Relaxed structures: Fm-3m ThO2(110) on I-42d ZnSiAs2(110)

2 cells of ThO2(110) on 1 of ZnSiAs2(110), with [1-12] along [1-11]; the film is strained by +0.0% and −2.5% in the plane and +1.1% along its normal. The learned potential PET-MAD placed the film on the substrate, for up to three pairs of terminations. DFT then relaxed up to 6 Å on each side of the interface, with the rest of the substrate held and the rest of the film rigid, and the same atoms of each slab alone.

The interface (24 As, 40 O, 12 Si, 20 Th and 12 Zn atoms), relaxed in r2SCAN+rVV10:
108
Lattice="6.734 0 0 -2.0907 6.4012 0 0 0 56" pbc="T T F"
As 1.37 3.942 6.923
As 5.725 0.596 7.228
Zn -0.705 3.013 7.723
Si 1.563 6.024 7.745
As 2.271 0.794 9.219
Zn 2.264 3.272 9.167
Si -2.055 6.389 9.255
As 4.592 4.024 9.36
As 5.685 0.818 11.213
Zn 3.385 0.008 11.277
Si 5.686 3.183 11.274
As 1.19 3.961 11.29
Zn 0 0 13.237
Si 2.322 3.201 13.237
As 4.556 3.96 13.187
As 2.293 0.841 13.287
Si 3.367 0 15.214
Zn -1.045 3.201 15.214
As 1.248 4.041 15.164
As 5.602 0.76 15.264
As 2.235 0.76 17.141
Si 0 0 17.191
Zn 2.322 3.201 17.191
As 4.615 4.041 17.241
As 5.66 0.841 19.118
Zn 3.367 0 19.168
Si -1.045 3.201 19.168
As 1.189 3.96 19.218
Zn 0 0 21.145
Si 2.322 3.201 21.145
As 4.556 3.96 21.095
As 2.293 0.841 21.195
Si 3.367 0 23.122
Zn -1.045 3.201 23.122
As 1.248 4.041 23.072
As 5.602 0.76 23.172
As 2.214 0.783 25.019
Si 6.723 0.006 25.115
Zn 2.32 3.225 25.134
As 4.621 4.049 25.12
Si -0.999 3.215 27.017
Zn 1.215 6.399 27.013
As 5.608 0.848 27.053
As 1.235 3.967 27.21
As 4.614 3.922 28.935
Zn -1.986 6.353 29.003
As 2.324 0.783 29.059
Si 2.443 3.046 29.067
O 1.938 3.572 30.573
O 6.283 0.278 31.032
Th -0.426 2.689 31.208
Th 1.925 5.988 31.218
O 4.22 1.864 31.439
O -0.101 4.923 31.503
O 0.747 1.958 33.061
O 3.011 5.083 33.09
Th -1.402 5.89 33.089
O 2.928 0.334 33.209
Th 3.032 2.694 33.169
O 5.241 3.509 33.224
O 6.31 0.311 35.111
O 4.093 1.913 35.15
Th -0.366 2.715 35.146
O 1.899 3.503 35.149
O -0.311 5.112 35.149
Th 1.948 5.905 35.147
O 2.946 0.305 37.131
O 0.731 1.913 37.134
Th 2.999 2.709 37.132
O 5.267 3.505 37.131
O 3.053 5.113 37.134
Th -1.413 5.909 37.132
O 6.313 0.305 39.129
O 4.098 1.913 39.132
Th -0.368 2.709 39.13
O 1.9 3.505 39.129
O -0.314 5.113 39.132
Th 1.954 5.909 39.13
O 2.946 0.305 41.127
O 0.731 1.913 41.131
Th 2.999 2.709 41.128
O 5.267 3.505 41.127
O 3.053 5.113 41.131
Th -1.413 5.909 41.128
O 6.313 0.305 43.125
O 4.098 1.913 43.129
Th -0.368 2.709 43.127
O 1.9 3.505 43.125
O -0.314 5.113 43.129
Th 1.954 5.909 43.127
O 2.946 0.306 45.117
O 0.735 1.907 45.114
Th 3 2.709 45.101
O 5.268 3.507 45.117
O 3.057 5.108 45.114
Th -1.412 5.91 45.101
O 6.327 0.295 47.115
O 4.084 1.925 47.114
O 1.915 3.496 47.115
O -0.328 5.125 47.114
Th -0.366 2.708 47.223
Th 1.956 5.909 47.223
Th 3 2.707 48.936
Th -1.412 5.908 48.936
O 2.889 0.35 49.026
O 0.789 1.867 49.028
O 5.21 3.55 49.026
O 3.111 5.068 49.028

The strained slab of Fm-3m ThO2(110) alone (40 O and 20 Th atoms), relaxed in r2SCAN+rVV10:
60
Lattice="6.734 0 0 -2.0907 6.4012 0 0 0 32" pbc="T T F"
O 6.255 0.349 7.087
O 4.153 1.873 7.087
O 1.843 3.55 7.087
O -0.259 5.074 7.087
Th -0.369 2.711 7.177
Th 1.952 5.912 7.177
Th 2.998 2.711 8.937
Th -1.415 5.912 8.937
O 2.953 0.301 9.013
O 0.72 1.921 9.013
O 5.275 3.501 9.013
O 3.042 5.122 9.013
O 6.308 0.31 11.013
O 4.099 1.913 11.012
Th -0.37 2.712 11.038
O 1.896 3.511 11.013
O -0.314 5.113 11.012
Th 1.952 5.912 11.038
O 2.943 0.308 13.001
O 0.729 1.915 13.005
Th 2.997 2.712 13.003
O 5.265 3.508 13.001
O 3.051 5.116 13.005
Th -1.416 5.912 13.003
O 6.31 0.308 14.999
O 4.096 1.915 15.003
Th -0.37 2.712 15.001
O 1.898 3.508 14.999
O -0.316 5.116 15.003
Th 1.951 5.912 15.001
O 2.943 0.308 16.998
O 0.729 1.915 17.001
Th 2.997 2.712 16.999
O 5.265 3.508 16.998
O 3.051 5.116 17.001
Th -1.416 5.912 16.999
O 6.31 0.308 18.996
O 4.096 1.915 18.999
Th -0.37 2.712 18.997
O 1.898 3.508 18.996
O -0.316 5.116 18.999
Th 1.951 5.912 18.997
O 2.944 0.309 20.987
O 0.733 1.911 20.985
Th 2.998 2.712 20.972
O 5.265 3.51 20.987
O 3.054 5.111 20.985
Th -1.414 5.913 20.972
O 6.325 0.298 22.986
O 4.082 1.928 22.985
O 1.913 3.499 22.986
O -0.331 5.128 22.985
Th -0.368 2.711 23.094
Th 1.953 5.912 23.094
Th 2.998 2.71 24.806
Th -1.414 5.911 24.806
O 2.886 0.353 24.896
O 0.787 1.87 24.899
O 5.208 3.553 24.896
O 3.108 5.071 24.899
